Relaxed structures: R-3 MgTiO3(0001) on R-3 ZnTiO3(0001)

1 cell of MgTiO3(0001) on 1 of ZnTiO3(0001), with [11-20] along [1-210]; the film is strained by +0.5% and +0.5% in the plane and −0.1% along its normal. The learned potential PET-MAD placed the film on the substrate, for up to three pairs of terminations. DFT then relaxed up to 6 Å on each side of the interface, with the rest of the substrate held and the rest of the film rigid, and the same atoms of each slab alone.

The interface (8 Mg, 48 O, 16 Ti and 8 Zn atoms), relaxed in r2SCAN+rVV10:
80
Lattice="5.0694 0 0 -2.5347 4.3902 0 0 0 48" pbc="T T F"
Zn 2.531 4.39 6.536
O 3.213 0.046 6.768
O 0.966 1.579 6.769
O 3.417 2.761 6.769
Ti -0.003 2.925 7.594
Ti 2.533 1.462 8.08
O -0.863 1.6 8.947
O 1.575 2.839 8.95
O -0.716 4.333 8.949
Zn 2.534 4.388 9.81
Zn 0 2.926 10.528
O 3.517 0.088 11.37
O 0.852 1.301 11.37
O 3.235 3.002 11.37
Ti 2.535 1.463 12.185
Ti 0 0 12.746
O 1.682 0.163 13.562
O 4.087 1.375 13.562
O 1.835 2.852 13.562
Zn 0 2.927 14.394
Zn 2.535 1.463 15.145
O 0.7 1.538 15.977
O -1.553 3.015 15.977
O 0.852 4.227 15.977
Ti 0 0 16.793
Ti 0 2.927 17.354
O -0.7 1.389 18.169
O 1.682 3.09 18.169
O -0.982 4.302 18.169
Zn 2.534 1.463 18.993
Zn 2.533 4.389 19.752
O 3.233 0.075 20.578
O 0.982 1.55 20.578
O 3.383 2.762 20.578
Ti -0.002 2.926 21.366
Ti 2.532 1.462 21.971
O -0.856 1.635 22.772
O 1.541 2.832 22.772
O -0.694 4.309 22.772
Zn 2.532 4.389 23.621
Mg -0.004 2.925 24.285
O 3.509 0.084 25.171
O 0.849 1.302 25.171
O 3.234 2.997 25.171
Ti 2.531 1.461 25.963
Ti 2.531 4.387 26.571
O 1.676 0.167 27.373
O 4.078 1.368 27.373
O 1.837 2.848 27.373
Mg -0.004 2.924 28.261
Mg 2.53 1.461 28.866
O 0.687 1.532 29.758
O -1.556 3.021 29.759
O 0.856 4.22 29.759
Ti 2.531 4.388 30.567
Ti -0.004 2.924 31.174
O -0.694 1.39 31.982
O 1.67 3.092 31.981
O -0.988 4.29 31.982
Mg 2.53 1.461 32.867
Mg 2.53 4.387 33.471
O 3.222 0.069 34.356
O 0.978 1.557 34.356
O 3.391 2.756 34.356
Ti -0.004 2.924 35.164
Ti 2.531 1.461 35.771
O -0.864 1.629 36.578
O 1.546 2.826 36.579
O -0.694 4.317 36.579
Mg 2.53 4.386 37.492
Mg -0.005 2.923 38.041
O 3.489 0.072 38.988
O 0.849 1.325 38.987
O 3.254 2.985 38.988
Ti 2.528 1.461 39.847
Ti 2.528 4.388 40.361
O 1.634 0.179 41.173
O 4.087 1.328 41.176
O 1.865 2.877 41.174
Mg -0.006 2.925 41.482

The strained slab of R-3 MgTiO3(0001) alone (8 Mg, 24 O and 8 Ti atoms), relaxed in r2SCAN+rVV10:
40
Lattice="5.0694 0 0 -2.5347 4.3902 0 0 0 30.24" pbc="T T F"
Mg -0.006 2.922 6.856
O 3.503 0.129 7.112
O 0.89 1.278 7.112
O 3.192 2.967 7.112
Ti 2.528 1.458 7.931
Ti 2.528 4.385 8.428
O 1.676 0.13 9.299
O 4.104 1.384 9.299
O 1.804 2.86 9.299
Mg -0.007 2.922 10.248
Mg 2.528 1.458 10.804
O 0.685 1.53 11.712
O -1.559 3.018 11.713
O 0.854 4.217 11.713
Ti 2.529 4.385 12.52
Ti -0.006 2.922 13.127
O -0.697 1.388 13.936
O 1.668 3.09 13.935
O -0.991 4.287 13.935
Mg 2.528 1.458 14.82
Mg 2.528 4.385 15.424
O 3.22 0.066 16.309
O 0.976 1.555 16.31
O 3.389 2.754 16.31
Ti -0.006 2.922 17.118
Ti 2.528 1.458 17.724
O -0.867 1.627 18.532
O 1.544 2.824 18.532
O -0.697 4.315 18.533
Mg 2.528 4.384 19.446
Mg -0.007 2.921 19.995
O 3.486 0.07 20.942
O 0.846 1.323 20.941
O 3.251 2.983 20.942
Ti 2.526 1.458 21.8
Ti 2.525 4.386 22.314
O 1.632 0.177 23.127
O 4.084 1.325 23.13
O 1.863 2.875 23.128
Mg -0.009 2.923 23.436
